Relaxed surfaces of Ti5In2Sb (I4/mmm)

Miller indices refer to the conventional cell with roughly a = 4.2 Å, c = 16.8 Å. A slab's termination, or an adsorbate's site, needn't be the most stable one. Unless it was free, the lattice is the bulk crystal's, which may come from another functional.

A (114) slab (6 In, 3 Sb and 15 Ti atoms), relaxed in RPBE:
24
Lattice="5.9798 0 0 2.9899 10.4239 0 0 0 19.7147" pbc="T T F"
In 2.99 5.111 7.15
In 5.98 5.144 7.105
Sb 5.98 10.34 7.189
Ti 1.445 2.419 7.509
Ti 4.535 2.419 7.509
Ti 2.99 10.363 7.507
Ti 4.502 7.77 7.626
Ti 7.457 7.77 7.626
Ti 1.478 0.787 9.769
Ti 4.502 0.787 9.769
In 2.99 3.482 9.851
In 5.98 3.512 9.864
Ti 4.468 6.207 9.945
Ti 7.492 6.207 9.945
Sb 2.99 8.709 9.857
Ti 5.98 8.709 9.857
Ti 4.502 9.648 12.089
Ti 7.457 9.648 12.089
Ti 1.545 4.574 12.206
Ti 4.435 4.574 12.206
Ti 2.99 7.055 12.207
Sb 5.98 7.078 12.526
In 2.99 1.85 12.61
In 5.98 1.883 12.565

A (114) slab with C added as an adsorbate (1 C, 6 In, 3 Sb and 15 Ti atoms), relaxed in RPBE with the first 16 atoms held:
25
Lattice="5.9798 0 0 2.9899 10.4239 0 0 0 19.7147" pbc="T T F"
In 2.99 5.111 5.9
In 5.98 5.144 5.855
Sb 5.98 10.34 5.939
Ti 1.445 2.419 6.259
Ti 4.535 2.419 6.259
Ti 2.99 10.363 6.257
Ti 4.502 7.77 6.376
Ti 7.457 7.77 6.376
Ti 1.478 0.787 8.519
Ti 4.502 0.787 8.519
In 2.99 3.482 8.601
In 5.98 3.512 8.614
Sb 2.99 8.709 8.607
Ti 5.98 8.709 8.607
Ti 4.468 6.207 8.695
Ti 7.492 6.207 8.695
Ti 4.494 9.644 10.843
Ti 7.466 9.644 10.843
Ti 2.99 7.058 11.038
Ti 1.531 4.519 11.072
Ti 4.449 4.519 11.072
Sb 5.98 7.112 11.169
In 2.99 1.78 11.268
In 5.98 1.829 11.341
C 2.99 5.325 12.016

A (114) slab with C added as an adsorbate (1 C, 6 In, 3 Sb and 15 Ti atoms), relaxed in RPBE with the first 16 atoms held:
25
Lattice="5.9798 0 0 2.9899 10.4239 0 0 0 19.7147" pbc="T T F"
In 2.99 5.111 5.9
In 5.98 5.144 5.855
Sb 5.98 10.34 5.939
Ti 1.445 2.419 6.259
Ti 4.535 2.419 6.259
Ti 2.99 10.363 6.257
Ti 4.502 7.77 6.376
Ti 7.457 7.77 6.376
Ti 1.478 0.787 8.519
Ti 4.502 0.787 8.519
In 2.99 3.482 8.601
In 5.98 3.512 8.614
Sb 2.99 8.709 8.607
Ti 5.98 8.709 8.607
Ti 4.468 6.207 8.695
Ti 7.492 6.207 8.695
Ti 1.56 4.538 10.962
Ti 4.42 4.538 10.963
Ti 4.506 9.672 10.965
Ti 7.454 9.671 10.966
Ti 2.99 7.034 11.112
Sb 5.98 7.023 11.167
In 5.98 1.94 11.289
In 2.99 1.873 11.447
C 2.99 8.872 11.874

A (114) slab with C added as an adsorbate (1 C, 6 In, 3 Sb and 15 Ti atoms), relaxed in RPBE with the first 16 atoms held:
25
Lattice="5.9798 0 0 2.9899 10.4239 0 0 0 19.7147" pbc="T T F"
In 2.99 5.111 5.9
In 5.98 5.144 5.855
Sb 5.98 10.34 5.939
Ti 1.445 2.419 6.259
Ti 4.535 2.419 6.259
Ti 2.99 10.363 6.257
Ti 4.502 7.77 6.376
Ti 7.457 7.77 6.376
Ti 1.478 0.787 8.519
Ti 4.502 0.787 8.519
In 2.99 3.482 8.601
In 5.98 3.512 8.614
Sb 2.99 8.709 8.607
Ti 5.98 8.709 8.607
Ti 4.468 6.207 8.695
Ti 7.492 6.207 8.695
C 2.99 0.135 9.828
Ti 4.508 9.682 10.914
Ti 7.45 9.681 10.914
Ti 1.566 4.553 10.967
Ti 4.417 4.552 10.967
Ti 2.99 6.989 10.957
Sb 5.98 7.062 11.292
In 5.976 1.831 11.388
In 2.987 1.947 11.694

A (114) slab with O added as an adsorbate (6 In, 1 O, 3 Sb and 15 Ti atoms), relaxed in RPBE with the first 16 atoms held:
25
Lattice="5.9798 0 0 2.9899 10.4239 0 0 0 19.7147" pbc="T T F"
In 2.99 5.111 5.9
In 5.98 5.144 5.855
Sb 5.98 10.34 5.939
Ti 1.445 2.419 6.259
Ti 4.535 2.419 6.259
Ti 2.99 10.363 6.257
Ti 4.502 7.77 6.376
Ti 7.457 7.77 6.376
Ti 1.478 0.787 8.519
Ti 4.502 0.787 8.519
In 2.99 3.482 8.601
In 5.98 3.512 8.614
Sb 2.99 8.709 8.607
Ti 5.98 8.709 8.607
Ti 4.468 6.207 8.695
Ti 7.492 6.207 8.695
Ti 4.483 9.666 10.84
Ti 7.478 9.666 10.84
Ti 1.531 4.546 11.012
Ti 4.45 4.546 11.012
Ti 2.991 7.086 10.974
Sb 5.98 7.144 11.191
In 2.991 1.786 11.261
In 5.98 1.881 11.33
O 2.99 5.377 11.962

A (114) slab (10 In, 5 Sb and 25 Ti atoms), relaxed in r2SCAN:
40
Lattice="5.8946 0 0 2.9473 10.2851 0 0 0 24.4588" pbc="T T F"
In 2.947 5.074 7.144
In 5.895 5.117 7.148
Sb 5.895 10.235 7.199
Ti 1.441 2.428 7.478
Ti 4.454 2.428 7.478
Ti 4.413 7.711 7.608
Ti 7.376 7.711 7.608
Ti 2.947 10.222 7.551
Ti 1.471 0.802 9.738
Ti 4.424 0.802 9.738
In 2.947 3.491 9.79
In 5.895 3.475 9.783
Ti 5.895 8.607 9.796
Ti 4.407 6.11 9.861
Ti 7.382 6.11 9.861
Sb 2.947 8.595 9.89
In 2.947 1.75 12.212
In 5.895 1.779 12.247
Ti 2.947 6.907 12.229
Sb 5.895 6.907 12.229
Ti 4.429 9.403 12.202
Ti 7.36 9.403 12.202
Ti 1.466 4.41 12.257
Ti 4.429 4.41 12.257
Sb 2.947 5.219 14.569
Ti 4.407 7.704 14.598
Ti 7.382 7.704 14.598
In 5.895 0.037 14.669
In 2.947 0.053 14.675
Ti 1.477 2.727 14.721
Ti 4.418 2.727 14.721
Ti 5.895 5.206 14.663
Ti 2.947 3.592 16.908
Ti 4.413 6.103 16.85
Ti 7.376 6.103 16.85
Ti 1.507 1.1 16.981
Ti 4.388 1.1 16.981
Sb 5.895 3.578 17.26
In 2.947 8.74 17.315
In 5.895 8.697 17.311

A (100) slab (10 In, 5 Sb and 25 Ti atoms), relaxed in r2SCAN:
40
Lattice="4.1681 0 0 0 16.8566 0 0 0 23.0362" pbc="T T F"
In 0 4.155 7.131
In 0 12.702 7.131
Sb 0 8.428 7.375
Ti 0 0 7.518
Ti 2.084 2.011 7.468
Ti 2.084 6.421 7.515
Ti 2.084 10.436 7.515
Ti 2.084 14.846 7.468
Ti 0 2.012 9.441
In 2.084 4.214 9.377
In 2.084 12.643 9.377
Ti 0 14.845 9.441
Sb 2.084 0 9.489
Ti 0 6.378 9.453
Ti 2.084 8.428 9.467
Ti 0 10.478 9.453
Ti 0 0 11.518
Ti 2.084 2.03 11.518
In 0 4.174 11.518
Ti 2.084 6.377 11.518
Sb 0 8.428 11.518
Ti 2.084 10.48 11.518
In 0 12.683 11.518
Ti 2.084 14.827 11.518
Sb 2.084 0 13.547
Ti 0 2.012 13.595
Ti 0 6.378 13.584
Ti 2.084 8.428 13.569
Ti 0 10.478 13.584
Ti 0 14.845 13.595
In 2.084 4.214 13.659
In 2.084 12.643 13.659
Ti 0 0 15.518
Ti 2.084 6.421 15.521
Ti 2.084 10.436 15.521
Ti 2.084 2.011 15.568
Ti 2.084 14.846 15.568
Sb 0 8.428 15.661
In 0 4.155 15.905
In 0 12.702 15.905

A (215) slab (28 In, 14 Sb and 70 Ti atoms), relaxed in r2SCAN:
112
Lattice="10.699 0 0 -2.58 16.7793 0 0 0 26.119" pbc="T T F"
Sb 4.09 3.052 7.413
In 9.084 1.929 7.697
In 2.466 10.291 7.685
Ti 1.36 2.412 7.799
Ti 5.398 10.688 7.833
Ti 6.17 1.199 8.197
In 1.598 7.469 8.316
Ti -0.439 9.579 8.264
In 5.654 15.877 8.321
Ti 3.281 0.446 8.363
Ti 4.556 8.192 8.429
Ti 7.394 8.901 8.376
Ti -2.108 16.59 8.476
Sb 6.531 6.111 8.83
Sb -0.147 14.463 8.786
Ti 9.368 6.964 8.934
Ti 2.718 15.295 8.939
Ti 3.681 5.357 9.099
In 4.749 13.183 9.137
In 0.67 4.818 9.202
Ti 7.727 13.837 9.211
Ti 8.518 4.172 9.701
Ti 1.863 12.523 9.665
Ti 5.731 3.431 9.819
Ti -0.95 11.815 9.903
Ti 2.867 2.707 10.048
Ti 6.979 11.148 10.022
In -0.073 2.104 10.257
In 3.997 10.49 10.257
Ti 7.689 1.437 10.482
Ti 1.06 9.811 10.479
Sb 4.887 0.749 10.679
Ti 6.139 8.43 10.744
Sb 8.945 9.155 10.707
Ti -0.516 16.77 10.77
In 3.148 7.742 10.951
In 7.179 16.157 10.998
Ti 0.213 7.117 11.239
Ti 4.27 15.501 11.236
Ti 8.114 6.433 11.391
Ti 1.467 14.794 11.357
Ti 5.314 5.682 11.536
Ti -1.349 14.065 11.544
In 2.363 5.042 11.787
In 6.405 13.441 11.819
Ti -0.572 4.414 12.118
Ti 3.483 12.799 12.094
Sb 7.325 3.724 12.268
Sb 0.688 12.106 12.266
Ti 4.514 3.018 12.423
Ti 8.565 11.413 12.467
In 1.547 2.371 12.705
In 5.603 10.766 12.721
Ti 9.303 1.716 12.912
Ti 2.671 10.095 12.891
Ti 6.495 0.999 13.06
Ti -0.144 9.388 13.06
Ti 3.688 0.281 13.207
Ti 7.74 8.681 13.228
In 4.808 8.011 13.398
In -1.835 16.405 13.414
Ti 1.846 7.363 13.652
Ti 5.897 15.759 13.696
Sb -0.977 6.671 13.853
Sb 3.085 15.052 13.851
Ti 6.927 5.977 14.025
Ti 0.283 14.363 14.001
In 4.005 5.336 14.3
In 8.047 13.734 14.332
Ti 1.061 4.711 14.575
Ti 5.097 13.094 14.583
Ti 2.296 12.343 14.728
Ti 8.943 3.983 14.762
Ti 6.14 3.276 14.883
Ti -0.502 11.659 14.88
In 3.231 2.62 15.121
In 7.262 11.034 15.168
Ti 0.228 2.006 15.349
Sb 8.103 1.248 15.44
Sb 1.465 9.622 15.412
Ti 4.271 10.347 15.375
Ti 5.301 0.56 15.637
Ti -1.348 8.966 15.64
In 6.414 8.287 15.862
In -0.215 16.672 15.862
Ti 3.431 7.629 16.097
Ti 7.543 16.069 16.071
Ti 0.662 6.962 16.216
Ti 4.68 15.346 16.3
Ti 1.893 14.605 16.418
Ti 8.548 6.254 16.454
Ti 2.683 4.94 16.908
In -0.959 13.958 16.917
In 5.661 5.594 16.982
Ti 6.729 13.419 17.02
Ti 7.693 3.482 17.18
Ti 1.042 11.812 17.185
Sb -0.142 4.314 17.333
Sb 3.879 12.665 17.289
Ti 1.819 2.187 17.643
Ti 3.016 9.876 17.743
Ti 5.855 10.585 17.69
Ti 9.71 1.552 17.756
In 4.756 2.9 17.798
In 8.812 11.308 17.803
Ti 6.821 0.798 17.922
Ti 0.15 9.198 17.855
Ti 5.013 8.089 18.286
Ti -1.649 16.365 18.32
In 3.906 0.068 18.422
In 7.944 8.486 18.434
Sb 6.32 15.725 18.706

A (217) slab (28 In, 14 Sb and 70 Ti atoms), relaxed in r2SCAN:
112
Lattice="10.699 0 0 -1.6238 18.5695 0 0 0 25.0181" pbc="T T F"
Sb 2.538 17.858 7.421
In 8.971 7.295 7.525
In 8.158 16.587 7.549
Ti 5.322 17.247 7.823
Ti 6.187 8.003 7.875
Ti 1.352 6.559 8.031
Ti 0.525 15.963 8.01
In 9.825 4.551 8.197
In 9.024 13.858 8.229
Ti 4.138 6.019 8.313
Ti 3.323 15.218 8.324
Ti 6.906 5.348 8.483
Ti 6.116 14.597 8.502
Sb 4.1 12.42 8.649
Sb 4.916 3.174 8.653
Ti 2.115 3.972 8.676
Ti 1.307 13.262 8.762
In -0.03 1.837 8.905
In -0.829 11.155 8.914
Ti 7.731 2.563 9.164
Ti 6.935 11.82 9.163
Ti 2.915 1.131 9.277
Ti 2.084 10.504 9.429
Ti 5.728 0.465 9.615
In -0.038 8.431 9.728
Ti 4.92 9.736 9.719
Ti 7.718 9.062 9.814
In -0.894 17.702 9.801
Ti 6.881 18.337 9.822
Ti 2.894 7.743 10.092
Ti 2.056 16.946 10.139
Sb 5.688 7.04 10.438
Sb 4.871 16.312 10.43
Ti 8.507 6.355 10.505
Ti 7.682 15.637 10.54
In 0.729 5.653 10.648
In -0.087 14.943 10.677
Ti 3.698 4.987 10.775
Ti 2.904 14.224 10.853
Ti 6.477 4.279 11.014
Ti 5.678 13.543 11.015
In 1.529 2.922 11.344
Ti 9.305 3.603 11.264
Ti 8.494 12.891 11.278
In 0.703 12.22 11.439
Ti 4.516 2.234 11.477
Ti 3.706 11.515 11.528
Sb 7.322 1.581 11.792
Sb 6.53 10.865 11.819
Ti 10.119 0.893 11.915
Ti 9.325 10.169 11.91
In 2.374 0.211 12.082
In 1.557 9.492 12.128
Ti 3.675 18.117 12.313
Ti 4.487 8.83 12.36
Ti 7.307 8.124 12.509
Ti 6.495 17.408 12.509
Ti -0.572 7.417 12.658
Ti -1.384 16.7 12.705
In 2.358 6.755 12.89
In 1.541 16.036 12.936
Ti 5.289 6.078 13.108
Ti 4.495 15.354 13.103
Sb 8.085 5.383 13.199
Sb 7.293 14.666 13.226
Ti 0.21 4.732 13.49
Ti -0.601 14.013 13.541
In 3.212 4.027 13.579
Ti 6.12 3.356 13.74
In 2.386 13.325 13.675
Ti 5.309 12.644 13.754
Ti 8.936 2.704 14.003
Ti 8.138 11.968 14.004
Ti 1.011 2.023 14.165
Ti 0.217 11.26 14.244
In 4.002 1.304 14.342
In 3.186 10.594 14.37
Ti 6.932 0.61 14.478
Ti 6.107 9.892 14.514
Sb 8.926 9.207 14.58
Sb 8.119 18.504 14.588
Ti 1.021 8.504 14.926
Ti 0.235 17.871 14.879
Ti 6.896 7.186 15.204
Ti 6.11 16.48 15.196
In 3.186 17.115 15.217
Ti 9.694 6.511 15.299
In 3.953 7.816 15.29
Ti 8.886 15.783 15.403
Ti 1.831 5.743 15.589
Ti 1 15.116 15.742
Ti 7.679 4.427 15.856
Ti 6.883 13.684 15.854
In 4.745 5.093 16.104
In 3.945 14.41 16.113
Ti 2.608 2.985 16.256
Ti 1.8 12.275 16.342
Sb -0.185 3.827 16.369
Sb -1.001 13.073 16.365
Ti 8.498 1.65 16.516
Ti 7.709 10.899 16.535
Ti 0.593 1.029 16.694
Ti -0.223 10.229 16.705
In 5.591 2.389 16.789
In 4.789 11.696 16.821
Ti 3.39 0.284 17.009
Ti 2.563 9.688 16.988
Ti 8.428 8.244 17.143
Ti 7.668 17.57 17.195
In 5.643 8.953 17.493
In 4.832 18.229 17.469
Sb -0.246 16.959 17.598

A (215) slab (14 In, 7 Sb and 35 Ti atoms), relaxed in r2SCAN with the first 21 atoms held:
56
Lattice="9.3202 0 0 -4.6601 9.6308 0 0 0 25.9564" pbc="T T F"
In -3.728 9.079 11.032
Ti -1.864 6.73 11.266
Ti 0 4.51 11.428
Ti 1.864 2.29 11.591
In -0.932 9.571 11.825
Ti 0.932 7.181 12.081
Sb 2.796 4.961 12.244
Ti 4.66 2.741 12.406
In 6.524 0.351 12.663
Ti 3.728 7.632 12.897
Ti 5.592 5.412 13.06
Ti 7.456 3.192 13.222
In 0 0.842 13.456
Ti -2.796 8.083 13.713
Sb -0.932 5.863 13.875
Ti 0.932 3.643 14.038
In 2.796 1.252 14.294
Ti 0 8.534 14.528
Ti 1.864 6.314 14.691
Ti 3.728 4.093 14.853
In 5.592 1.744 15.087
Sb 4.757 2.342 7.413
In 3.637 7.351 7.669
Ti 6.532 0.168 7.782
Ti 5.533 5.034 8.191
Ti 7.453 2.754 8.36
In -2.781 7.82 8.35
Ti -0.062 0.519 8.476
Sb 0.968 3.205 8.853
Ti -1.006 5.419 8.967
Ti 2.864 0.965 9.142
In 0.014 8.136 9.208
Ti 1.869 5.848 9.68
Ti 3.729 3.645 9.812
Ti 5.618 1.388 10.038
In 2.793 8.639 10.23
Ti 4.672 6.296 10.473
Sb 6.505 4.071 10.679
Ti 8.401 1.861 10.782
Sb 4.669 6.751 15.425
Ti 2.801 8.963 15.365
Ti 6.504 4.522 15.651
In -0.924 2.183 15.877
Ti -3.715 9.394 16.138
Ti -1.897 7.198 16.243
Ti -0.012 4.975 16.453
Ti 3.729 0.251 16.88
In 1.832 2.65 16.978
Ti 2.858 5.416 17.16
Sb 0.862 7.619 17.291
Ti 6.562 0.684 17.653
Ti 3.743 8.049 17.746
In 4.644 3.012 17.765
Ti 5.608 5.767 17.871
Ti -0.151 1.006 18.311
In 7.551 3.483 18.443

A (001) slab (4 In, 2 Sb and 10 Ti atoms), relaxed in r2SCAN with the first 8 atoms held:
16
Lattice="4.1681 0 0 0 4.1681 0 0 0 29.3873" pbc="T T F"
Ti 2.084 0 11.393
Ti 0 2.084 11.393
In 0 0 13.563
In 2.084 2.084 13.609
Ti 2.084 0 15.778
Ti 0 2.084 15.778
Sb 0 0 17.8
Ti 2.084 2.084 17.8
Ti 2.084 0 7.446
Ti 0 2.084 7.446
Ti 0 0 9.361
Sb 2.084 2.084 9.411
Ti 2.084 0 19.836
Ti 0 2.084 19.836
In 0 0 22.029
In 2.084 2.084 21.987

A (1 1 12) slab (18 In, 9 Sb and 45 Ti atoms), relaxed in r2SCAN with the first 32 atoms held:
72
Lattice="5.8946 0 0 2.9473 19.5896 0 0 0 28.5924" pbc="T T F"
Sb 2.947 1.931 12.345
Ti 5.895 1.931 12.345
Ti 1.474 6.792 12.268
Ti 4.421 6.792 12.268
In 2.947 11.716 12.324
In 5.895 11.736 12.366
Ti 4.421 16.66 12.422
Ti 7.368 16.66 12.422
Ti 1.474 4.131 13.536
Ti 4.421 4.131 13.536
In 2.947 9.076 13.634
In 5.895 9.056 13.592
Sb 2.947 18.86 13.613
Ti 5.895 18.86 13.613
Ti 4.421 14 13.69
Ti 7.368 14 13.69
Ti 1.474 1.471 14.804
Ti 4.421 1.471 14.804
In 2.947 6.395 14.86
In 5.895 6.415 14.902
Ti 2.947 16.2 14.881
Sb 5.895 16.2 14.881
Ti 4.421 11.339 14.958
Ti 7.368 11.339 14.958
In 5.895 3.734 16.128
Sb 2.947 13.539 16.149
Ti 5.895 13.539 16.149
Ti 4.421 18.4 16.072
Ti 7.368 18.4 16.072
In 2.947 3.754 16.17
Ti 1.474 8.679 16.226
Ti 4.421 8.679 16.226
Ti 1.541 7.605 7.593
Ti 4.354 7.605 7.593
Sb 5.895 9.994 8.387
Ti 1.486 5.069 8.721
Ti 4.409 5.069 8.721
Ti 2.947 9.76 8.655
Ti 5.895 7.264 9.804
Ti 4.397 12.012 9.845
Ti 7.393 12.012 9.845
Sb 2.947 7.206 9.939
Ti 1.475 2.396 9.97
Ti 4.42 2.396 9.97
In 2.947 14.518 10.815
In 5.895 14.491 10.804
Ti 1.472 9.446 10.975
Ti 4.422 9.446 10.975
Ti 2.947 4.546 11.082
Sb 5.895 4.594 11.107
Ti 4.43 19.356 11.216
Ti 7.359 19.356 11.216
Sb 5.895 10.891 17.329
In 2.947 1.042 17.378
In 5.895 1.065 17.419
Ti 1.435 6.091 17.385
Ti 4.459 6.091 17.385
Ti 2.947 10.806 17.386
Ti 4.425 15.706 17.361
Ti 7.364 15.706 17.361
Ti 5.895 8.276 18.535
Ti 4.421 12.992 18.606
Ti 7.368 12.992 18.606
In 2.947 17.923 18.641
In 5.895 17.951 18.686
Sb 2.947 8.076 18.833
Ti 4.426 10.412 19.71
Ti 7.363 10.412 19.71
In 5.895 15.186 19.918
In 2.947 15.198 19.982
In 2.947 12.405 21.234
In 5.895 12.375 21.272

A (118) slab (12 In, 6 Sb and 30 Ti atoms), relaxed in r2SCAN:
48
Lattice="5.8946 0 0 2.9473 14.4921 0 0 0 24.8455" pbc="T T F"
Ti 4.36 9.829 7.744
Ti 7.429 9.829 7.744
In 5.895 5.35 7.948
In 2.947 5.362 7.987
Sb 5.895 12.266 8.045
Ti 2.947 12.083 8.364
Ti 1.442 0.019 9.05
Ti 4.453 0.019 9.05
Ti 4.41 7.545 9.204
Ti 7.379 7.545 9.204
In 2.947 2.569 9.425
In 5.895 2.592 9.442
Ti 5.895 9.875 10.02
Sb 2.947 9.827 10.153
Ti 1.474 5.048 10.614
Ti 4.421 5.048 10.614
Ti 4.427 12.204 10.684
Ti 7.362 12.204 10.684
In 2.947 0.201 11.564
In 5.895 0.175 11.551
Ti 2.947 7.418 11.699
Sb 5.895 7.432 11.692
Ti 1.483 2.657 12.252
Ti 4.412 2.657 12.252
Ti 4.43 9.757 12.593
Ti 7.359 9.757 12.593
Ti 5.895 4.996 13.146
Sb 2.947 4.982 13.154
In 2.947 12.239 13.295
In 5.895 12.213 13.282
Ti 1.48 0.21 14.162
Ti 4.415 0.21 14.162
Ti 4.421 7.366 14.232
Ti 7.368 7.366 14.232
Sb 5.895 2.587 14.692
Ti 2.947 2.539 14.825
In 2.947 9.822 15.404
In 5.895 9.845 15.421
Ti 1.463 4.869 15.641
Ti 4.432 4.869 15.641
Ti 4.389 12.395 15.796
Ti 7.4 12.395 15.796
Ti 5.895 0.331 16.481
Sb 2.947 0.148 16.801
In 2.947 7.064 16.898
In 5.895 7.052 16.859
Ti 1.413 2.585 17.101
Ti 4.481 2.585 17.101

A (116) slab (24 In, 12 Sb and 60 Ti atoms), relaxed in r2SCAN:
96
Lattice="5.8946 0 0 0 24.4307 0 0 0 26.9349" pbc="T T F"
In 0 3.204 7.234
In 2.947 3.19 7.31
Ti 1.449 5.531 8.12
Ti 4.445 5.531 8.12
Sb 2.947 8.018 8.191
Ti 1.413 17.644 8.219
Ti 4.482 17.644 8.219
Sb 2.947 20.153 8.243
Ti 0 7.906 8.556
Ti 0 20.005 8.569
Ti 1.441 10.376 8.933
Ti 4.454 10.376 8.933
In 0 13.052 9.045
Ti 1.439 22.522 8.971
Ti 4.455 22.522 8.971
In 0 0.728 9.126
In 2.947 0.697 9.09
In 2.947 13.024 9.068
Ti 1.462 3.336 9.959
Ti 4.433 3.336 9.959
Ti 1.457 15.561 10.033
Ti 4.438 15.561 10.033
Ti 2.947 5.86 10.415
Ti 2.947 18.031 10.438
Sb 0 5.791 10.536
Sb 0 17.995 10.594
Ti 1.469 8.287 10.844
Ti 4.425 8.287 10.844
Ti 1.473 20.462 10.879
Ti 4.422 20.462 10.879
In 0 10.914 11.375
In 2.947 10.929 11.385
In 0 23.067 11.436
In 2.947 23.09 11.442
Ti 1.476 1.227 11.936
Ti 4.419 1.227 11.936
Ti 1.476 13.472 11.917
Ti 4.418 13.472 11.917
Sb 2.947 3.699 12.445
Ti 0 3.644 12.508
Ti 0 15.869 12.528
Sb 2.947 15.925 12.484
Ti 1.48 6.151 12.928
Ti 4.414 6.151 12.928
Ti 1.482 18.35 12.97
Ti 4.413 18.35 12.97
In 2.947 8.723 13.428
In 0 8.75 13.465
In 0 20.939 13.507
In 2.947 20.911 13.47
Ti 1.465 11.311 13.965
Ti 4.429 11.311 13.965
Ti 1.467 23.51 14.007
Ti 4.428 23.51 14.007
Ti 2.947 1.586 14.427
Ti 2.947 13.793 14.407
Sb 0 1.531 14.489
Sb 0 13.736 14.451
Ti 1.472 4.003 14.999
Ti 4.423 4.003 14.999
Ti 1.471 16.189 15.018
Ti 4.424 16.189 15.018
In 0 6.571 15.493
In 2.947 6.594 15.499
In 0 18.732 15.55
In 2.947 18.748 15.56
Ti 1.474 9.199 16.056
Ti 4.42 9.199 16.056
Ti 1.478 21.374 16.091
Ti 4.417 21.374 16.091
Sb 2.947 11.666 16.341
Sb 2.947 23.87 16.399
Ti 0 11.63 16.497
Ti 0 23.801 16.52
Ti 1.491 14.101 16.902
Ti 4.404 14.101 16.902
Ti 1.486 1.894 16.976
Ti 4.409 1.894 16.976
In 0 4.534 17.845
In 2.947 4.502 17.809
In 0 16.637 17.867
In 2.947 16.609 17.89
Ti 1.508 7.139 17.964
Ti 4.386 7.139 17.964
Ti 1.507 19.285 18.001
Ti 4.388 19.285 18.001
Ti 2.947 9.657 18.366
Ti 2.947 21.756 18.379
Sb 0 9.509 18.692
Ti 1.535 12.018 18.716
Ti 4.36 12.018 18.716
Sb 0 21.643 18.744
Ti 1.498 24.13 18.815
Ti 4.397 24.13 18.815
In 0 2.041 19.625
In 2.947 2.027 19.701

A (116) slab (12 In, 6 Sb and 30 Ti atoms), relaxed in r2SCAN with the first 19 atoms held:
48
Lattice="5.8946 0 0 0 12.2154 0 0 0 26.3479" pbc="T T F"
Ti 1.474 8.277 10.864
Ti 4.421 8.277 10.864
In 0 10.84 11.417
In 2.947 10.872 11.451
Ti 1.474 1.22 12.004
Ti 4.421 1.22 12.004
Ti 0 3.682 12.451
Sb 2.947 3.682 12.451
Ti 1.474 6.144 12.897
Ti 4.421 6.144 12.897
In 0 8.739 13.484
In 2.947 8.707 13.451
Ti 1.474 11.302 14.038
Ti 4.421 11.302 14.038
Sb 0 1.549 14.484
Ti 2.947 1.549 14.484
Ti 1.474 4.01 14.931
Ti 4.421 4.01 14.931
In 0 6.574 15.484
In 0 3.19 7.244
In 2.947 3.169 7.32
Ti 1.454 5.523 8.098
Ti 4.441 5.523 8.098
Sb 2.947 8.007 8.2
Ti 0 7.905 8.55
Ti 1.436 10.35 8.956
Ti 4.459 10.35 8.956
In 2.947 0.724 9.145
In 0 0.756 9.164
Ti 1.46 3.346 9.969
Ti 4.435 3.346 9.969
Ti 2.947 5.844 10.409
Sb 0 5.802 10.502
In 2.947 6.558 15.517
Ti 1.477 9.198 16.093
Ti 4.418 9.198 16.093
Sb 2.947 11.669 16.411
Ti 0 11.647 16.551
Ti 1.491 1.91 16.924
Ti 4.404 1.91 16.924
In 2.947 4.442 17.843
In 0 4.485 17.808
Ti 1.506 7.126 17.963
Ti 4.389 7.126 17.963
Ti 2.947 9.647 18.409
Sb 0 9.491 18.727
Ti 1.529 12.012 18.772
Ti 4.365 12.012 18.772

A (1 1 10) slab (16 In, 8 Sb and 40 Ti atoms), relaxed in r2SCAN with the first 28 atoms held:
64
Lattice="5.8946 0 0 0 16.9765 0 0 0 28.181" pbc="T T F"
Ti 1.474 0.969 11.74
Ti 4.421 0.969 11.74
In 2.947 13.008 12.011
In 0 13.031 12.052
Ti 1.474 8.093 12.323
Ti 4.421 8.093 12.323
Ti 0 3.252 12.763
Sb 2.947 3.252 12.763
Ti 1.474 15.387 13.203
Ti 4.421 15.387 13.203
In 0 10.449 13.474
In 2.947 10.472 13.515
Ti 1.474 5.535 13.786
Ti 4.421 5.535 13.786
Sb 0 0.694 14.226
Ti 2.947 0.694 14.226
Ti 1.474 12.829 14.666
Ti 4.421 12.829 14.666
In 2.947 7.891 14.938
In 0 7.914 14.978
Ti 1.474 2.976 15.25
Ti 4.421 2.976 15.25
Ti 0 15.112 15.689
Sb 2.947 15.112 15.689
Ti 1.474 10.27 16.129
Ti 4.421 10.27 16.129
In 0 5.333 16.401
In 2.947 5.356 16.441
Ti 1.541 8.549 7.599
Ti 4.354 8.549 7.599
Sb 0 10.989 8.214
Ti 2.947 10.776 8.499
Ti 1.483 6.094 8.918
Ti 4.411 6.094 8.918
Ti 1.498 13.113 9.515
Ti 4.396 13.113 9.515
Ti 0 8.376 9.83
Sb 2.947 8.323 9.968
Ti 1.463 3.549 10.341
Ti 4.432 3.549 10.341
In 0 15.659 10.288
In 2.947 15.686 10.296
Ti 1.473 10.639 10.836
Ti 4.422 10.639 10.836
Sb 0 5.817 11.333
Ti 2.947 5.757 11.308
Ti 1.47 0.377 16.729
Ti 4.424 0.377 16.729
Ti 2.947 12.476 17.13
Sb 0 12.558 17.063
Ti 1.436 7.778 17.477
Ti 4.458 7.778 17.477
In 2.947 2.689 17.831
In 0 2.72 17.877
Ti 1.475 14.745 18.177
Ti 4.42 14.745 18.177
Ti 0 10.043 18.462
Sb 2.947 9.862 18.776
In 0 0.058 19.313
In 2.947 0.082 19.376
Ti 1.467 12.258 19.475
Ti 4.427 12.258 19.475
In 2.947 14.365 20.838
In 0 14.342 20.877
